Relaxed point defects in Ga4SnAs2S (I-42m)

Each is one defect in a periodic cell, named by the atoms that it adds and removes. Nearby atoms may have rearranged, and its site needn't be the most stable one. Unless it was free, the lattice is the bulk crystal's, which may come from another functional.

One interstitial Ga atom (As12Ga25S6Sn6, charge +1), relaxed in r2SCAN+rVV10:
49
Lattice="2.86 -8.58 -5.7655 2.86 8.58 -5.7655 8.58 -2.86 5.7655" pbc="T T T"
As 5.717 2.819 -8.651
As 5.747 -2.834 -8.65
Ga 4.361 1.323 -7.251
Ga 4.379 -4.288 -7.231
Ga 7.125 -1.373 -7.236
S 5.701 -5.707 -5.769
Sn 8.587 -2.873 -5.76
S 5.742 -0.008 -5.757
S 11.453 -0.01 -5.759
Sn 2.965 2.887 -5.766
S 5.75 5.713 -5.741
Ga 4.355 -7.115 -4.279
Ga 7.076 -4.348 -4.304
Ga 12.819 -4.341 -4.281
Ga 4.352 -1.375 -4.316
Ga 10.076 -1.397 -4.29
Ga 7.091 1.406 -4.285
Ga 4.389 4.387 -4.252
Ga 9.951 -7.02 -4.132
As 5.739 -8.585 -2.88
As 5.647 -2.922 -2.939
As 11.433 -2.873 -2.877
As 8.596 0.02 -2.917
As 5.752 2.895 -2.864
As 8.485 -5.65 -2.791
As 2.99 -0.03 -2.802
Ga 7.073 -1.509 -1.591
Ga 10.131 1.567 -1.602
Ga 9.977 -9.967 -1.464
Ga 4.209 -4.278 -1.469
Ga 7.251 4.252 -1.453
Ga 7.185 -7.236 -1.434
Ga 9.925 -4.192 -1.443
Ga 1.543 -1.477 -1.445
Ga 4.27 1.567 -1.449
Sn 5.734 -5.707 0.01
Sn 11.427 -5.694 -0.022
S 8.596 -2.809 0.018
Sn 0.019 -0.013 0.006
Sn 5.674 0.022 0.035
Ga 8.603 0.027 0.012
S 8.596 2.852 0.023
Ga 10.011 -7.234 1.445
Ga 7.239 -4.201 1.441
Ga 4.243 -1.514 1.516
Ga 10.127 -1.487 1.622
As 8.702 -5.637 2.785
As 5.761 -2.867 2.885
As 8.614 0.028 2.934

One interstitial Ga atom (As12Ga25S6Sn6, charge +2, atomic moments summing to 0.7 μB), relaxed in r2SCAN+rVV10:
49
Lattice="2.86 -8.58 -5.7655 2.86 8.58 -5.7655 8.58 -2.86 5.7655" pbc="T T T"
As 5.735 -2.817 -8.637
As 5.726 2.83 -8.627
Ga 4.334 1.327 -7.276
Ga 4.414 -4.311 -7.22
Ga 7.119 -1.349 -7.234
Sn 2.88 -8.572 -5.752
S 5.739 -5.73 -5.761
Sn 2.869 -2.866 -5.778
Sn 8.571 -2.848 -5.754
S 5.718 0.018 -5.764
S 11.455 -0.007 -5.754
Sn 2.917 2.88 -5.764
Ga 4.365 -7.112 -4.268
Ga 7.087 -4.339 -4.296
Ga 12.824 -4.327 -4.282
Ga 4.346 -1.363 -4.33
Ga 10.087 -1.389 -4.298
Ga 7.078 1.414 -4.304
Ga 4.348 4.413 -4.254
Ga 9.988 -6.99 -4.143
As 5.755 -8.588 -2.892
As 5.635 -2.911 -2.935
As 11.421 -2.876 -2.886
As 8.585 0.015 -2.938
As 5.745 2.917 -2.9
As 8.497 -5.668 -2.797
As 2.98 -0.024 -2.796
Ga 7.13 -1.559 -1.604
Ga 10.065 1.585 -1.607
Ga 9.97 -9.96 -1.452
Ga 9.959 -4.227 -1.451
Ga 4.309 1.57 -1.477
Ga 7.219 4.28 -1.463
Ga 7.191 -7.246 -1.437
Ga 4.212 -4.267 -1.444
Ga 1.529 -1.471 -1.424
Sn 5.746 -5.715 0.005
S 2.885 -2.857 0.029
S 8.597 -2.857 0.013
Sn 5.72 0.01 0.031
Ga 8.6 0.012 0.003
S 8.588 2.883 0.002
Ga 10.014 -7.244 1.458
Ga 7.226 -4.227 1.466
Ga 4.269 -1.527 1.525
Ga 10.076 -1.52 1.629
As 8.704 -5.662 2.81
As 5.773 -2.869 2.898
As 8.609 0.036 2.945

S in place of one Ga atom (As12Ga23S7Sn6, charge +1), relaxed in r2SCAN+rVV10:
48
Lattice="2.86 -8.58 -5.7655 2.86 8.58 -5.7655 8.58 -2.86 5.7655" pbc="T T T"
As 5.719 -2.835 -8.748
As 8.44 -0.118 -8.475
As 5.58 2.683 -8.45
Ga 4.394 -4.323 -7.37
Ga 6.95 -1.503 -7.125
Ga 4.198 1.187 -7.107
S 5.827 -5.613 -6.114
Sn 2.856 2.897 -5.751
Sn 2.896 -8.484 -5.691
Sn 8.617 -2.869 -5.744
S 5.671 -0.063 -5.687
S 11.415 0.029 -5.728
Ga 7.038 -4.419 -4.438
Ga 12.798 -4.284 -4.27
Ga 4.277 -1.448 -4.272
Ga 10.042 -1.355 -4.255
Ga 7.136 1.349 -4.303
Ga 4.395 4.366 -4.321
S 4.306 -7.136 -3.945
As 8.523 -5.785 -2.998
As 5.701 -2.95 -2.96
As 5.82 2.918 -2.973
As 11.344 -2.93 -2.86
As 2.892 0.033 -2.92
As 8.567 -0.006 -2.849
Ga 4.299 1.591 -1.617
Ga 7.19 -7.172 -1.485
Ga 9.853 -4.359 -1.488
Ga 4.279 -4.285 -1.462
Ga 7.148 -1.548 -1.499
Ga 9.974 1.508 -1.484
Ga 7.24 4.294 -1.511
Ga 10.02 -9.794 -1.435
Ga 1.59 -1.399 -1.411
Sn 11.457 -5.792 -0.062
Sn 5.696 0.057 -0.103
Sn 5.767 -5.713 0.049
S 8.574 -2.879 -0.035
S 2.914 -2.847 -0.009
S 8.621 2.922 -0.038
Ga 9.947 -1.503 1.448
Ga 7.224 1.49 1.382
Ga 10.002 -7.217 1.504
Ga 7.243 -4.196 1.514
Ga 4.26 -1.396 1.468
As 8.598 0.043 2.8
As 8.645 -5.658 2.949
As 5.794 -2.762 2.928

As in place of one Ga atom (As13Ga23S6Sn6, charge +1, atomic moments summing to 0.6 μB), relaxed in r2SCAN+rVV10:
48
Lattice="2.86 -8.58 -5.7655 2.86 8.58 -5.7655 8.58 -2.86 5.7655" pbc="T T T"
As 5.718 -2.851 -8.712
As 8.535 -0.124 -8.535
As 5.611 2.773 -8.538
Ga 4.337 -4.318 -7.331
Ga 6.99 -1.467 -7.16
Ga 4.245 1.259 -7.155
S 5.827 -5.586 -6.011
Sn 8.623 -2.857 -5.756
Sn 2.881 -8.534 -5.729
S 5.69 -0.037 -5.725
S 11.43 0.01 -5.747
Ga 7.08 -4.342 -4.34
Ga 12.798 -4.307 -4.26
Ga 4.301 -1.413 -4.282
Ga 10.054 -1.355 -4.266
Ga 7.122 1.359 -4.294
Ga 4.381 4.351 -4.311
As 4.414 -7.053 -4.158
As 8.543 -5.757 -2.948
As 5.695 -2.9 -2.915
As 11.377 -2.898 -2.869
As 2.866 0.014 -2.907
As 8.572 -0.006 -2.861
As 5.78 2.889 -2.935
Ga 4.273 1.533 -1.569
Ga 9.989 -9.876 -1.459
Ga 7.199 -7.201 -1.475
Ga 4.251 -4.275 -1.463
Ga 9.884 -4.301 -1.478
Ga 7.164 -1.512 -1.483
Ga 9.967 1.496 -1.482
Ga 7.229 4.259 -1.495
Ga 1.541 -1.45 -1.441
Sn 5.695 0.035 -0.051
Sn 11.438 -5.75 -0.033
Sn 5.745 -5.727 0.02
S 2.894 -2.861 -0.003
S 8.563 -2.87 -0.018
Sn 11.428 0.022 0.017
S 8.608 2.898 -0.013
Ga 7.207 1.493 1.42
Ga 9.969 -7.205 1.484
Ga 7.225 -4.231 1.494
Ga 4.27 -1.465 1.476
Ga 9.94 -1.5 1.46
As 8.576 0.022 2.826
As 8.615 -5.691 2.918
As 5.773 -2.827 2.905

Ga in place of one S atom (As12Ga25S5Sn6, charge +1), relaxed in r2SCAN+rVV10:
48
Lattice="2.86 -8.58 -5.7655 2.86 8.58 -5.7655 8.58 -2.86 5.7655" pbc="T T T"
As 5.691 -2.945 -8.844
Ga 6.976 -1.309 -7.594
Ga 4.373 1.257 -7.604
Ga 4.384 -4.288 -7.254
Sn 8.408 -2.701 -5.858
Ga 5.639 -0.047 -5.851
S 5.729 -5.65 -5.751
Sn 14.257 -2.858 -5.767
Sn 3.046 -2.641 -5.782
Sn 2.956 2.628 -5.829
S 5.68 5.662 -5.773
Sn 8.399 2.644 -5.693
Ga 4.355 -7.066 -4.374
Ga 12.733 -4.401 -4.397
Ga 10.03 -1.281 -4.44
Ga 4.36 4.209 -4.368
Ga 7.113 -4.269 -4.255
Ga 4.496 -1.257 -3.982
Ga 6.931 1.177 -4.027
As 11.316 -2.877 -3.091
As 5.754 -8.558 -3.021
As 2.853 -5.678 -3.02
As 8.583 -5.682 -2.853
As 11.431 2.819 -2.9
As 8.535 5.715 -2.879
As 8.611 -0.098 -2.821
As 2.813 -0.018 -2.755
As 5.67 2.857 -2.797
As 5.714 -2.949 -2.73
Ga 9.972 -9.945 -1.521
Ga 7.158 -7.199 -1.502
Ga 9.967 -4.167 -1.475
Ga 10.009 1.399 -1.489
Ga 7.149 4.27 -1.462
Ga 4.165 -4.354 -1.416
Ga 7.242 -1.56 -1.385
Ga 1.412 -1.533 -1.429
Ga 4.192 1.496 -1.385
S 8.628 -8.504 -0.069
S 8.534 2.801 -0.073
Sn 5.743 -0.009 -0.002
S 8.529 -2.954 0.099
Ga 10.029 -7.066 1.383
Ga 4.24 -1.531 1.406
Ga 7.073 -4.351 1.527
Ga 9.964 -1.549 1.509
Ga 7.182 1.472 1.514
As 8.625 0.026 2.884

Ga in place of one S atom (As12Ga25S5Sn6, charge +3), loosely relaxed in r2SCAN+rVV10:
48
Lattice="2.86 -8.58 -5.7655 2.86 8.58 -5.7655 8.58 -2.86 5.7655" pbc="T T T"
As 5.696 -2.935 -8.806
Ga 4.207 1.501 -7.626
Ga 7.126 -1.402 -7.527
Ga 4.405 -4.353 -7.268
Ga 4.947 -0.613 -6.33
S 5.751 -5.669 -5.753
Sn 8.474 -2.754 -5.785
Sn 2.955 -2.744 -5.844
Sn 2.925 2.718 -5.756
Sn 8.52 2.714 -5.759
S 5.717 5.675 -5.768
Ga 4.379 -7.083 -4.378
Ga 12.794 -4.382 -4.398
Ga 10.032 -1.236 -4.425
Ga 7.115 -4.315 -4.254
Ga 4.409 4.256 -4.343
Ga 4.184 -1.552 -3.857
Ga 7.238 1.487 -3.94
As 11.33 -2.883 -3.096
As 5.759 -8.545 -2.983
As 2.904 -5.658 -3.022
As 8.608 -5.697 -2.878
As 11.435 2.852 -2.89
As 8.559 5.715 -2.883
As 8.629 -0.084 -2.775
As 2.798 0.048 -2.768
As 5.686 2.893 -2.764
As 5.749 -2.957 -2.735
Ga 9.98 -9.954 -1.533
Ga 7.223 -7.206 -1.52
Ga 9.929 -4.147 -1.502
Ga 10.001 1.452 -1.457
Ga 4.188 -4.33 -1.398
Ga 1.452 -1.54 -1.429
Ga 7.214 -1.52 -1.37
Ga 4.239 1.486 -1.377
Ga 7.205 4.282 -1.44
S 8.636 -8.525 -0.062
Sn 5.743 0.007 0.046
S 8.569 2.836 -0.042
S 8.556 -2.911 0.052
Ga 9.956 -7.128 1.44
Ga 4.25 -1.526 1.442
Ga 7.121 -4.302 1.493
Ga 9.918 -1.522 1.486
Ga 7.227 1.502 1.495
As 8.611 0.025 2.874
Sn 8.569 -2.84 5.746

Ga in place of one S atom (As12Ga25S5Sn6, charge -1), loosely relaxed in r2SCAN+rVV10:
48
Lattice="2.86 -8.58 -5.7655 2.86 8.58 -5.7655 8.58 -2.86 5.7655" pbc="T T T"
As 5.699 -2.902 -8.763
Ga 6.821 -1.122 -7.473
Ga 4.583 1.069 -7.462
Ga 4.33 -4.295 -7.254
S 5.726 -5.686 -5.823
Sn 8.348 -2.64 -5.831
S 11.409 -0.008 -5.794
Sn 3.101 2.647 -5.81
Sn 14.272 -2.85 -5.726
Sn 8.628 2.867 -5.665
S 5.734 5.705 -5.73
Ga 5.728 0.003 -5.472
Ga 4.375 -7.041 -4.349
Ga 12.744 -4.386 -4.343
Ga 7.054 -4.281 -4.294
Ga 9.987 -1.339 -4.322
Ga 4.408 4.268 -4.294
Ga 4.302 -1.416 -4.218
Ga 7.162 1.392 -4.193
As 5.736 -8.544 -2.962
As 11.364 -2.886 -2.987
As 2.866 -5.715 -2.935
As 8.566 -5.689 -2.924
As 5.648 -2.921 -2.815
As 2.818 -0.049 -2.816
As 8.643 0.016 -2.801
As 11.47 2.849 -2.845
As 5.783 2.902 -2.808
Ga 9.992 -9.927 -1.489
Ga 7.168 -7.168 -1.491
Ga 9.956 -4.237 -1.478
Ga 7.208 -1.511 -1.497
Ga 4.236 1.482 -1.501
Ga 4.231 -4.325 -1.403
Ga 1.464 -1.492 -1.399
Ga 10.079 1.402 -1.419
Ga 7.136 4.363 -1.424
Sn 11.413 -5.719 0.026
S 8.608 -2.836 0.014
Sn 5.732 -0.003 -0.038
S 8.559 2.845 -0.046
Ga 9.923 -7.214 1.442
Ga 7.253 -4.208 1.509
Ga 4.273 -1.479 1.461
Ga 10.025 -1.498 1.481
Ga 7.189 1.486 1.458
As 8.617 0.024 2.839
As 5.735 -2.835 2.907

Ga in place of one S atom (As12Ga25S5Sn6, charge -3), relaxed in r2SCAN+rVV10:
48
Lattice="2.86 -8.58 -5.7655 2.86 8.58 -5.7655 8.58 -2.86 5.7655" pbc="T T T"
As 5.742 -2.925 -8.698
As 8.577 -0.057 -8.689
As 5.653 2.873 -8.675
Ga 6.998 -1.362 -7.255
Ga 4.365 1.286 -7.262
Ga 4.32 -4.314 -7.238
Sn 8.523 -2.877 -5.868
S 5.688 -5.744 -5.779
Ga 5.693 -0.02 -5.843
S 11.384 -0.045 -5.797
S 5.716 5.703 -5.765
Sn 14.255 -2.888 -5.713
Sn 2.849 -2.835 -5.729
Sn 8.553 2.815 -5.673
Ga 4.313 -7.104 -4.257
Ga 7.086 -4.333 -4.306
Ga 9.952 -1.414 -4.341
Ga 4.417 -1.321 -4.323
Ga 6.979 1.257 -4.328
Ga 4.328 4.259 -4.324
Ga 12.771 -4.377 -4.228
As 8.551 -5.739 -2.882
As 5.669 -2.907 -2.88
As 11.375 -2.823 -2.941
As 2.831 -0.052 -2.876
As 8.589 0.037 -2.905
As 5.762 2.864 -2.894
Ga 7.223 -1.501 -1.559
Ga 9.946 -9.983 -1.475
Ga 7.132 -7.219 -1.483
Ga 4.241 -4.314 -1.459
Ga 9.982 -4.24 -1.507
Ga 4.219 1.491 -1.528
Ga 9.943 1.488 -1.458
Ga 7.203 4.227 -1.456
Ga 1.446 -1.483 -1.449
Sn 5.733 -0.013 -0.081
Sn 11.454 -0.025 -0.107
S 8.602 -2.838 -0.018
S 8.557 2.843 0.031
Ga 9.925 -7.209 1.413
Ga 7.232 -4.223 1.424
Ga 4.263 -1.472 1.433
Ga 10.009 -1.464 1.466
Ga 7.165 1.449 1.479
As 8.569 -5.718 2.87
As 5.725 -2.878 2.857
As 8.575 -0.018 2.881

Ga in place of one As atom (As11Ga25S6Sn6, charge -2), relaxed in r2SCAN+rVV10:
48
Lattice="2.86 -8.58 -5.7655 2.86 8.58 -5.7655 8.58 -2.86 5.7655" pbc="T T T"
As 5.702 -2.863 -8.66
Ga 7.098 -1.384 -7.255
Ga 4.455 1.347 -7.305
Ga 4.327 -4.321 -7.213
S 5.767 -5.716 -5.825
Sn 8.578 -2.867 -5.767
S 11.381 0.001 -5.807
Sn 2.9 2.797 -5.813
Sn 2.911 -8.523 -5.718
S 5.722 -0.061 -5.719
S 5.711 5.774 -5.703
Ga 7.093 -4.342 -4.278
Ga 12.813 -4.301 -4.29
Ga 4.36 -1.425 -4.271
Ga 10.073 -1.389 -4.292
Ga 7.13 1.379 -4.334
Ga 4.323 4.338 -4.312
Ga 4.36 -6.977 -4.223
As 5.708 -8.589 -2.917
Ga 2.857 -5.715 -2.883
As 8.563 -5.747 -2.881
As 11.418 -2.868 -2.859
As 2.872 -0.007 -2.885
As 8.616 0.027 -2.898
As 5.743 2.862 -2.92
As 5.742 -2.866 -2.84
Ga 7.145 -7.222 -1.479
Ga 9.959 -4.264 -1.478
Ga 4.114 -4.215 -1.522
Ga 1.457 -1.469 -1.462
Ga 7.236 -1.462 -1.499
Ga 4.262 1.495 -1.505
Ga 10.013 1.499 -1.477
Ga 7.206 4.229 -1.479
Ga 9.949 -9.96 -1.438
Sn 5.69 -5.648 -0.054
S 8.579 -2.855 0.002
Sn 5.727 -0.004 -0.012
S 8.586 2.855 -0.002
Sn 11.38 -5.753 0.059
Ga 9.924 -7.311 1.549
Ga 7.185 -4.241 1.481
Ga 4.244 -1.476 1.502
Ga 9.966 -1.461 1.487
Ga 7.203 1.479 1.477
As 8.586 -5.691 2.85
As 5.73 -2.856 2.894
As 8.57 0.002 2.899

As in place of one Sn atom (As33Ga64S16Sn15, charge +1), relaxed in r2SCAN+rVV10:
128
Lattice="11.44 11.44 0 -11.44 11.44 0 0 11.44 11.5311" pbc="T T T"
Sn -5.717 5.729 0.004
Sn -0.002 5.734 0.002
Sn 5.722 5.731 0
S 2.861 8.575 0.002
As -11.438 11.439 0.001
Sn -5.709 11.449 0.003
Sn 0.002 11.447 0.003
Sn 5.713 11.448 0.001
S -2.858 14.294 0.004
Sn 0.005 17.157 0.004
S -2.82 20.051 0.008
Ga -10.005 12.881 1.438
Ga -1.436 21.448 1.445
Ga -1.492 4.25 1.468
Ga -4.231 7.213 1.477
Ga 1.481 7.215 1.48
Ga -7.192 9.954 1.465
Ga -1.485 9.959 1.471
Ga 4.231 9.961 1.475
Ga -4.226 12.926 1.486
Ga 1.488 12.926 1.477
Ga 7.191 12.936 1.472
Ga -7.214 15.671 1.476
Ga -1.479 15.671 1.476
Ga 4.236 15.679 1.469
Ga 1.496 18.635 1.469
Ga -4.222 18.655 1.488
As -8.606 11.426 2.844
As 11.416 14.275 2.848
As 0.021 20.048 2.849
As -2.857 5.727 2.886
As 2.861 5.727 2.877
As -5.721 8.586 2.885
As -0.007 8.588 2.883
As 5.71 8.581 2.878
As -2.849 11.443 2.887
As 2.866 11.447 2.885
As 8.604 11.464 2.854
As -5.722 14.303 2.879
As 0.004 14.303 2.883
As 5.717 14.311 2.885
As -2.851 17.157 2.882
As 2.871 17.167 2.885
Ga -1.371 7.101 4.294
Ga -4.34 10.073 4.288
Ga 1.373 10.073 4.278
Ga -7.112 12.827 4.274
Ga -1.366 12.817 4.288
Ga 4.347 12.819 4.292
Ga -10.05 15.766 4.265
Ga -4.346 15.785 4.29
Ga 1.376 15.79 4.283
Ga 7.098 15.791 4.287
Ga -7.097 18.536 4.296
Ga 4.347 18.544 4.293
Ga -1.385 18.555 4.278
Ga -4.33 21.484 4.269
Ga 1.382 21.506 4.293
Ga -1.381 24.263 4.301
Sn -2.861 8.586 5.765
Sn 2.853 8.592 5.758
S -5.717 11.445 5.765
S 0.004 11.434 5.771
Sn -2.853 14.3 5.76
Sn 2.867 14.316 5.762
Sn 8.578 14.316 5.774
S -11.431 17.151 5.763
S -5.719 17.154 5.763
S -0.006 17.151 5.765
S 5.722 17.159 5.765
Sn -2.85 20.034 5.776
Sn 2.867 20.028 5.773
S -5.718 22.867 5.763
S 0.001 22.876 5.757
Sn 2.856 25.739 5.77
Ga -1.371 10.062 7.241
Ga 1.383 12.821 7.23
Ga -7.091 15.786 7.238
Ga 4.349 15.793 7.247
Ga -4.343 18.537 7.233
Ga 1.371 18.542 7.237
Ga 7.098 18.54 7.24
Ga 4.35 21.513 7.249
Ga -4.344 24.257 7.239
Ga 1.372 24.255 7.243
Ga -4.323 12.828 7.257
Ga -1.389 15.769 7.264
Ga -10.05 18.552 7.255
Ga -7.107 21.487 7.261
Ga -1.369 21.517 7.254
Ga -1.367 27.229 7.251
As 5.728 14.31 8.649
As 2.859 17.169 8.646
As 0.007 20.028 8.649
As 2.855 22.883 8.649
As 2.837 11.465 8.679
As -5.717 14.301 8.652
As 0.024 14.275 8.681
As -2.862 17.17 8.652
As 8.576 17.166 8.651
As -5.708 20.024 8.654
As 5.728 20.023 8.651
As 11.427 20.045 8.687
As -2.861 22.892 8.65
As 8.61 22.865 8.686
As 0.006 25.742 8.652
As 2.86 28.599 8.651
Ga -7.209 18.655 10.045
Ga -1.479 18.654 10.049
Ga 4.232 24.365 10.049
Ga -1.43 12.878 10.09
Ga -4.225 15.672 10.051
Ga 1.487 15.695 10.061
Ga 4.236 18.651 10.054
Ga -10.001 21.449 10.087
Ga -4.229 21.405 10.056
Ga 1.486 21.401 10.061
Ga 7.197 21.397 10.068
Ga -7.187 24.374 10.059
Ga -1.48 24.368 10.057
Ga -4.231 27.119 10.064
Ga 1.488 27.115 10.057
Ga -1.486 30.071 10.065
S -2.825 14.259 11.525
S -2.859 20.016 11.525
S -8.614 20.052 11.52
S -8.614 25.701 11.529
S 2.863 25.735 11.528

As in place of one S atom (As33Ga64S15Sn16, charge -1), relaxed in r2SCAN+rVV10:
128
Lattice="11.44 11.44 0 -11.44 11.44 0 0 11.44 11.5311" pbc="T T T"
Sn -5.718 5.728 0.003
Sn -0.003 5.725 0.001
Sn 5.72 5.721 0
Sn -5.719 11.443 0.001
Sn 5.72 11.448 0
S -8.584 14.289 0.003
S 8.578 14.291 0.002
Sn 0.003 17.164 0.001
S -2.862 20.011 0
S 2.86 20.011 0.003
Sn 0 22.885 0.024
Ga -1.476 4.239 1.472
Ga -4.23 7.21 1.481
Ga 1.491 7.196 1.478
Ga -7.202 9.967 1.473
Ga -1.476 9.962 1.465
Ga 4.24 9.954 1.471
Ga -9.955 12.927 1.51
Ga -4.239 12.928 1.478
Ga 1.481 12.918 1.469
Ga 7.2 12.915 1.479
Ga -7.204 15.675 1.474
Ga -1.487 15.681 1.471
Ga 4.235 15.675 1.472
Ga -4.238 18.641 1.48
Ga 1.475 18.639 1.48
Ga -1.489 21.396 1.498
As -2.856 5.722 2.882
As -5.725 8.58 2.88
As -0.001 8.58 2.878
As 5.717 8.581 2.885
As -2.856 11.44 2.881
As 2.864 11.441 2.881
As 8.573 11.457 2.885
As -5.73 14.296 2.888
As -0.003 14.301 2.878
As 5.716 14.305 2.88
As 11.415 14.308 2.888
As -8.58 17.152 2.891
As -2.856 17.162 2.887
As 2.866 17.16 2.881
As 0.008 20.013 2.881
As 2.869 22.861 2.888
Ga -1.375 7.097 4.292
Ga -4.347 10.064 4.285
Ga 1.378 10.062 4.285
Ga -7.116 12.815 4.299
Ga -1.378 12.819 4.291
Ga 4.344 12.82 4.292
Ga -10.065 15.762 4.295
Ga -4.346 15.781 4.282
Ga 1.376 15.785 4.285
Ga 7.09 15.793 4.292
Ga -7.1 18.536 4.289
Ga 4.352 18.528 4.298
Ga -1.38 18.553 4.295
Ga -4.328 21.5 4.29
Ga 1.362 21.51 4.296
Ga -1.365 24.239 4.307
Sn 8.575 14.311 5.738
Sn 2.866 20.016 5.738
Sn -2.86 8.586 5.765
Sn 2.862 8.587 5.769
S -0.001 11.431 5.766
Sn -2.86 14.306 5.767
Sn 2.86 14.307 5.767
S -5.72 17.154 5.755
S 0 17.153 5.764
S 5.722 17.152 5.773
Sn -2.868 20.017 5.793
S -5.72 22.873 5.762
As 0.001 22.873 5.767
S 5.72 22.871 5.767
Sn 2.87 25.752 5.796
S 0 28.593 5.766
Ga -1.375 10.061 7.25
Ga -4.344 12.818 7.24
Ga 1.378 12.818 7.242
Ga -7.083 15.793 7.24
Ga -1.375 15.788 7.247
Ga -10.061 18.535 7.24
Ga -4.352 18.529 7.234
Ga 7.1 18.535 7.242
Ga 1.379 18.551 7.236
Ga -7.091 21.506 7.248
Ga -1.364 21.509 7.233
Ga 4.327 21.498 7.24
Ga 1.368 24.242 7.224
Ga -4.323 24.255 7.233
Ga -1.372 27.202 7.239
Ga 4.349 15.783 7.25
As 2.855 17.161 8.646
As 8.582 17.155 8.643
As -0.011 20.011 8.649
As 5.722 20.019 8.647
As -2.867 22.864 8.645
As 2.866 22.897 8.646
As -5.708 25.737 8.645
As 0.028 25.747 8.647
As 2.857 11.443 8.653
As -5.715 14.303 8.654
As 0.002 14.3 8.654
As -8.579 17.163 8.652
As -2.866 17.162 8.653
As -5.714 20.021 8.654
As 8.576 22.881 8.653
As 0.006 31.459 8.656
Ga 1.487 21.395 10.03
Ga -1.481 24.365 10.024
Ga -1.479 12.917 10.063
Ga -4.234 15.676 10.061
Ga 1.485 15.68 10.061
Ga -7.204 18.648 10.054
Ga -1.476 18.641 10.053
Ga 4.236 18.641 10.052
Ga -9.961 21.404 10.069
Ga -4.237 21.409 10.059
Ga 7.198 21.394 10.06
Ga -7.198 24.369 10.054
Ga 4.239 24.355 10.052
Ga -4.234 27.117 10.057
Ga 1.479 27.122 10.06
Ga -1.487 30.078 10.055
S -2.859 20.014 11.528
S 2.86 20.012 11.529
Sn 0.003 22.884 11.509
S -2.856 25.729 11.527
S 2.862 25.733 11.528

Ga in place of one Sn atom (As32Ga65S16Sn15, charge -1), relaxed in r2SCAN+rVV10:
128
Lattice="11.44 11.44 0 -11.44 11.44 0 0 11.44 11.5311" pbc="T T T"
Sn 0 5.715 -0.001
Sn 5.72 5.728 0.007
S -2.861 8.573 0.002
Sn -5.731 11.447 -0.001
Sn 0 11.448 0.001
Sn 5.732 11.447 0.001
S 2.86 14.294 0.001
S 8.594 14.281 0.004
Sn 0.001 17.18 0.002
S 2.852 20.025 0.009
Ga -10.05 12.823 1.38
Ga -1.382 21.496 1.367
Ga -1.484 4.223 1.477
Ga -4.239 7.201 1.484
Ga 1.481 7.199 1.476
Ga -7.215 9.958 1.48
Ga -1.484 9.961 1.475
Ga 4.24 9.961 1.469
Ga -4.242 12.923 1.476
Ga 1.484 12.926 1.484
Ga 7.221 12.927 1.485
Ga -7.216 15.668 1.46
Ga -1.482 15.684 1.469
Ga 4.24 15.682 1.475
Ga -4.223 18.66 1.467
Ga 1.489 18.66 1.489
As 0.01 2.842 2.855
As -2.853 5.72 2.884
As -5.723 8.584 2.883
As -0.003 8.583 2.884
As 5.72 8.586 2.881
As -2.858 11.444 2.886
As 2.866 11.442 2.887
As -8.593 11.453 2.862
As -5.729 14.304 2.881
As -0.005 14.306 2.885
As 5.718 14.302 2.881
As -8.577 17.159 2.883
As -2.853 17.17 2.881
As 2.866 17.163 2.886
As -0.012 20.046 2.858
As -2.831 22.871 2.856
Ga -1.379 7.099 4.296
Ga -4.343 10.062 4.29
Ga 1.377 10.065 4.294
Ga -7.111 12.808 4.279
Ga -1.376 12.819 4.3
Ga 4.345 12.823 4.296
Ga -10.077 15.77 4.27
Ga -4.341 15.786 4.281
Ga 1.381 15.787 4.291
Ga 7.098 15.784 4.287
Ga -7.099 18.543 4.29
Ga 4.344 18.542 4.295
Ga -1.361 18.557 4.277
Ga -4.328 21.521 4.269
Ga 1.381 21.503 4.265
Ga -1.375 24.261 4.268
Sn -2.854 8.592 5.771
S -0.002 11.433 5.774
Sn -8.579 14.309 5.759
Sn -2.86 14.311 5.771
Sn 2.855 14.301 5.772
Sn 8.587 14.299 5.758
S -5.721 17.153 5.764
S -0.002 17.154 5.766
S 5.719 17.152 5.766
Sn -8.578 20.027 5.775
Sn -2.861 20.027 5.757
Sn 2.855 20.032 5.762
S -5.72 22.871 5.764
S 0.003 22.874 5.757
S 5.72 22.874 5.765
S 0.002 28.593 5.764
Ga -7.099 15.785 7.249
Ga 4.342 15.783 7.247
Ga -4.343 18.542 7.24
Ga 1.379 18.538 7.236
Ga 7.097 18.541 7.237
Ga -1.376 21.506 7.237
Ga 4.346 21.501 7.243
Ga -4.345 24.263 7.234
Ga 1.377 24.26 7.233
Ga -1.381 27.226 7.24
Ga -1.38 10.063 7.268
Ga -4.328 12.809 7.251
Ga 1.377 12.824 7.26
Ga -1.363 15.772 7.261
Ga -10.079 18.556 7.254
Ga -7.112 21.522 7.261
As -8.587 17.171 8.65
As -2.865 17.16 8.649
As 8.575 17.163 8.647
As 0.002 20.022 8.648
As -2.865 22.883 8.645
As 2.859 22.885 8.648
As 0.006 25.746 8.648
As -2.846 11.455 8.67
As -5.711 14.302 8.65
As -0.009 14.283 8.676
As 2.853 17.162 8.65
As -11.427 20.046 8.676
As -5.72 20.026 8.651
As 5.725 20.023 8.651
As -8.61 22.874 8.675
As -5.717 25.741 8.651
Ga 4.239 18.642 10.049
Ga -7.219 24.366 10.045
Ga -1.483 24.366 10.047
Ga -1.485 30.097 10.043
Ga -1.388 12.825 10.149
Ga -4.222 15.666 10.071
Ga 1.486 15.662 10.054
Ga -1.482 18.641 10.055
Ga -7.214 18.659 10.063
Ga -4.24 21.402 10.062
Ga 1.483 21.401 10.055
Ga 7.219 21.399 10.051
Ga 4.243 24.364 10.056
Ga -4.24 27.123 10.056
Ga 1.482 27.127 10.062
Ga -10.056 21.497 10.164
Ga 0 11.454 11.53
Sn -5.719 17.167 11.525
S 2.859 20.013 11.528
S 8.591 20.025 11.519
S -8.591 25.721 11.526
S -2.86 25.733 11.528
